Relaxed structures: Fm-3m La(111) on P63/mmc Tm(0001)

12 cells of La(111) on 13 of Tm(0001), with [11-2] along [7-5-20]; the film is strained by −0.6% and −0.6% in the plane and +1.0% along its normal. The learned potential PET-MAD placed the film on the substrate, for up to three pairs of terminations. DFT then relaxed up to 6 Å on each side of the interface, with the rest of the substrate held and the rest of the film rigid, and the same atoms of each slab alone.

The interface (La48Tm65), relaxed in r2SCAN+rVV10:
113
Lattice="-3.5479 12.2902 0 -8.8697 -9.2176 0 0 0 38.4" pbc="T T F"
Tm -8.869 -5.134 7.603
Tm -5.321 -5.134 7.603
Tm -10.643 -2.062 7.603
Tm -7.095 -2.062 7.603
Tm -3.547 -2.062 7.603
Tm -8.869 1.011 7.603
Tm -5.321 1.011 7.603
Tm -1.773 1.011 7.603
Tm -10.643 4.083 7.603
Tm -7.095 4.083 7.603
Tm -3.547 4.083 7.603
Tm -5.321 7.156 7.603
Tm -3.547 10.228 7.603
Tm -8.869 -7.172 10.389
Tm -7.095 -4.099 10.389
Tm -8.869 -1.027 10.389
Tm -5.321 -1.027 10.389
Tm -1.773 -1.027 10.389
Tm -10.643 2.046 10.389
Tm -7.095 2.046 10.389
Tm -3.547 2.046 10.389
Tm -8.869 5.118 10.389
Tm -5.321 5.118 10.389
Tm -1.773 5.118 10.389
Tm -7.095 8.191 10.389
Tm -3.547 8.191 10.389
Tm -8.87 -5.121 13.288
Tm -5.322 -5.121 13.288
Tm -10.644 -2.048 13.288
Tm -7.096 -2.048 13.288
Tm -3.548 -2.048 13.288
Tm -8.87 1.024 13.288
Tm -5.322 1.024 13.288
Tm -1.774 1.024 13.288
Tm -10.644 4.097 13.288
Tm -7.096 4.097 13.288
Tm -3.548 4.097 13.288
Tm -5.322 7.169 13.288
Tm -3.548 10.242 13.288
Tm -8.821 -7.175 15.995
Tm -7.079 -4.113 16.039
Tm -8.893 -1.065 16.036
Tm -5.347 -1.02 16.023
Tm -1.761 -0.999 16.01
Tm -10.622 2.037 16.009
Tm -7.1 2.039 16.032
Tm -3.545 2.052 16.007
Tm -8.829 5.13 16.02
Tm -5.328 5.136 16.035
Tm -1.777 5.106 16.044
Tm -7.094 8.235 16.035
Tm -3.556 8.213 16.031
Tm -8.845 -5.143 18.724
Tm -3.545 -1.918 18.701
Tm -8.858 0.892 18.735
Tm -5.268 1.004 18.743
Tm -1.694 1.162 18.694
Tm -10.535 4.079 18.687
Tm -3.55 10.335 18.749
Tm -5.272 -5.109 18.764
Tm -10.771 -2.065 18.801
Tm -7.132 -2.127 18.763
Tm -7.088 4.003 18.806
Tm -3.636 4.125 18.784
Tm -5.406 7.234 18.769
La -7.012 -4.492 21.735
La -3.465 -3.296 21.706
La -6.08 -0.758 21.729
La -2.411 0.206 21.746
La -1.713 4.007 21.691
La -8.016 -7.927 21.781
La -9.381 -1.599 21.785
La -8.815 2.034 21.781
La -5.177 2.665 21.782
La -4.3 6.253 21.772
La -7.73 5.427 21.858
La -3.353 9.648 21.896
La -4.017 -1.179 24.634
La -6.793 1.235 24.649
La -3.061 2.325 24.594
La -2.2 6.116 24.641
La -8.508 -5.874 24.711
La -4.923 -4.76 24.732
La -7.467 -2.416 24.721
La -0.416 -0.348 24.682
La -10.119 0.316 24.734
La -9.37 3.996 24.718
La -5.71 4.791 24.703
La -5.056 8.369 24.718
La -7.922 -7.761 27.901
La -7.035 -4.177 27.901
La -3.487 -3.152 27.901
La -9.696 -1.616 27.901
La -6.148 -0.592 27.901
La -2.6 0.432 27.901
La -8.809 1.968 27.901
La -5.261 2.993 27.901
La -1.713 4.017 27.901
La -7.922 5.553 27.901
La -4.374 6.577 27.901
La -3.487 10.162 27.901
La -8.511 -5.713 30.736
La -4.963 -4.689 30.736
La -7.623 -2.128 30.736
La -4.076 -1.104 30.736
La -0.528 -0.08 30.736
La -10.284 0.432 30.736
La -6.737 1.456 30.736
La -3.189 2.48 30.736
La -9.397 4.017 30.736
La -5.85 5.041 30.736
La -2.302 6.065 30.736
La -4.963 8.626 30.736

The strained slab of Fm-3m La(111) alone (La48), relaxed in r2SCAN+rVV10:
48
Lattice="-3.5479 12.2902 0 -8.8697 -9.2176 0 0 0 22.4" pbc="T T F"
La -7.864 -7.714 6.524
La -6.971 -4.115 6.525
La -6.091 -0.544 6.522
La -5.197 3.054 6.525
La -4.319 6.627 6.526
La -3.424 10.222 6.531
La -3.598 -3.059 6.717
La -8.921 2.064 6.706
La -1.825 4.112 6.708
La -9.77 -1.53 6.766
La -2.675 0.519 6.756
La -7.998 5.639 6.762
La -8.515 -5.635 9.388
La -7.622 -2.059 9.412
La -0.534 -0.006 9.41
La -6.746 1.532 9.386
La -5.851 5.115 9.411
La -4.965 8.699 9.395
La -5.052 -4.596 9.613
La -4.16 -1.013 9.6
La -10.369 0.53 9.612
La -3.273 2.571 9.606
La -9.482 4.1 9.601
La -2.39 6.148 9.604
La -7.975 -7.693 12.77
La -7.088 -4.108 12.77
La -3.54 -3.084 12.77
La -9.749 -1.548 12.77
La -6.201 -0.523 12.77
La -2.653 0.501 12.77
La -8.862 2.037 12.77
La -5.314 3.061 12.77
La -1.766 4.085 12.77
La -7.975 5.622 12.77
La -4.427 6.646 12.77
La -3.54 10.23 12.77
La -8.564 -5.644 15.605
La -5.016 -4.62 15.605
La -7.677 -2.06 15.605
La -4.129 -1.036 15.605
La -0.581 -0.012 15.605
La -10.338 0.501 15.605
La -6.79 1.525 15.605
La -3.242 2.549 15.605
La -9.451 4.085 15.605
La -5.903 5.109 15.605
La -2.355 6.134 15.605
La -5.016 8.694 15.605
